Relaxed crystal structures

Cu2Te (R-3m), relaxed in rev-vdW-DF2:
{"group": "R-3m", "cell": {"a": 4.221, "c": 22.208}, "sites": [["Cu", "6c", 0, 0, 0.0575], ["Cu", "6c", 0, 0, 0.3537], ["Te", "6c", 0, 0, 0.2341]]}

Pt3Be2Te2 (R-3m), relaxed in rev-vdW-DF2:
{"group": "R-3m", "cell": {"a": 3.969, "c": 26.46}, "sites": [["Pt", "3a", 0, 0, 0], ["Pt", "6c", 0, 0, 0.396], ["Be", "6c", 0, 0, 0.3042], ["Te", "6c", 0, 0, 0.1208]]}

TiCu4Te2 (R-3m), relaxed in rev-vdW-DF2:
{"group": "R-3m", "cell": {"a": 3.959, "c": 28.585}, "sites": [["Ti", "3b", 0, 0, 0.5], ["Cu", "6c", 0, 0, 0.0427], ["Cu", "6c", 0, 0, 0.3224], ["Te", "6c", 0, 0, 0.2256]]}

BeZrTe (R-3m), relaxed in rev-vdW-DF2:
{"group": "R-3m", "cell": {"a": 3.711, "c": 31.922}, "sites": [["Zr", "6c", 0, 0, 0.056], ["Be", "6c", 0, 0, 0.3353], ["Te", "6c", 0, 0, 0.2171]]}

Zr2Be2Te (R-3m), relaxed in rev-vdW-DF2:
{"group": "R-3m", "cell": {"a": 3.736, "c": 21.965}, "sites": [["Zr", "6c", 0, 0, 0.0754], ["Be", "6c", 0, 0, 0.3283], ["Te", "3b", 0, 0, 0.5]]}

PtTe (R-3m), relaxed in rev-vdW-DF2:
{"group": "R-3m", "cell": {"a": 3.95, "c": 21.705}, "sites": [["Pt", "6c", 0, 0, 0.2992], ["Te", "6c", 0, 0, 0.0938]]}

Cu3Te2 (R-3m), relaxed in rev-vdW-DF2:
{"group": "R-3m", "cell": {"a": 4.137, "c": 20.028}, "sites": [["Cu", "3a", 0, 0, 0], ["Cu", "6c", 0, 0, 0.374], ["Te", "6c", 0, 0, 0.2362]]}

Cu2GeTe2 (R-3m), relaxed in rev-vdW-DF2:
{"group": "R-3m", "cell": {"a": 4.345, "c": 20.578}, "sites": [["Ge", "3a", 0, 0, 0], ["Cu", "6c", 0, 0, 0.3886], ["Te", "6c", 0, 0, 0.2366]]}

Cu5Te2 (R-3m), relaxed in rev-vdW-DF2:
{"group": "R-3m", "cell": {"a": 4.151, "c": 24.589}, "sites": [["Cu", "3a", 0, 0, 0], ["Cu", "6c", 0, 0, 0.2982], ["Cu", "6c", 0, 0, 0.399], ["Te", "6c", 0, 0, 0.1096]]}

Cu3Te (R-3m), relaxed in rev-vdW-DF2:
{"group": "R-3m", "cell": {"a": 4.113, "c": 27.341}, "sites": [["Cu", "6c", 0, 0, 0.3169], ["Cu", "6c", 0, 0, 0.0446], ["Cu", "6c", 0, 0, 0.4086], ["Te", "6c", 0, 0, 0.2172]]}

Cu6GeTe2 (R-3m), relaxed in rev-vdW-DF2:
{"group": "R-3m", "cell": {"a": 4.162, "c": 30.673}, "sites": [["Ge", "3a", 0, 0, 0], ["Cu", "6c", 0, 0, 0.3047], ["Cu", "6c", 0, 0, 0.3892], ["Cu", "6c", 0, 0, 0.0818], ["Te", "6c", 0, 0, 0.2153]]}

Cu5Te3 (R-3m), relaxed in rev-vdW-DF2:
{"group": "R-3m", "cell": {"a": 4.064, "c": 31.61}, "sites": [["Cu", "3a", 0, 0, 0], ["Cu", "6c", 0, 0, 0.3592], ["Cu", "6c", 0, 0, 0.2813], ["Te", "6c", 0, 0, 0.0919], ["Te", "3b", 0, 0, 0.5]]}

Cu5Te2 (R-3m), relaxed in rev-vdW-DF2:
{"group": "R-3m", "cell": {"a": 4.163, "c": 24.969}, "sites": [["Cu", "3a", 0, 0, 0], ["Cu", "6c", 0, 0, 0.3688], ["Cu", "6c", 0, 0, 0.2694], ["Te", "6c", 0, 0, 0.1069]]}
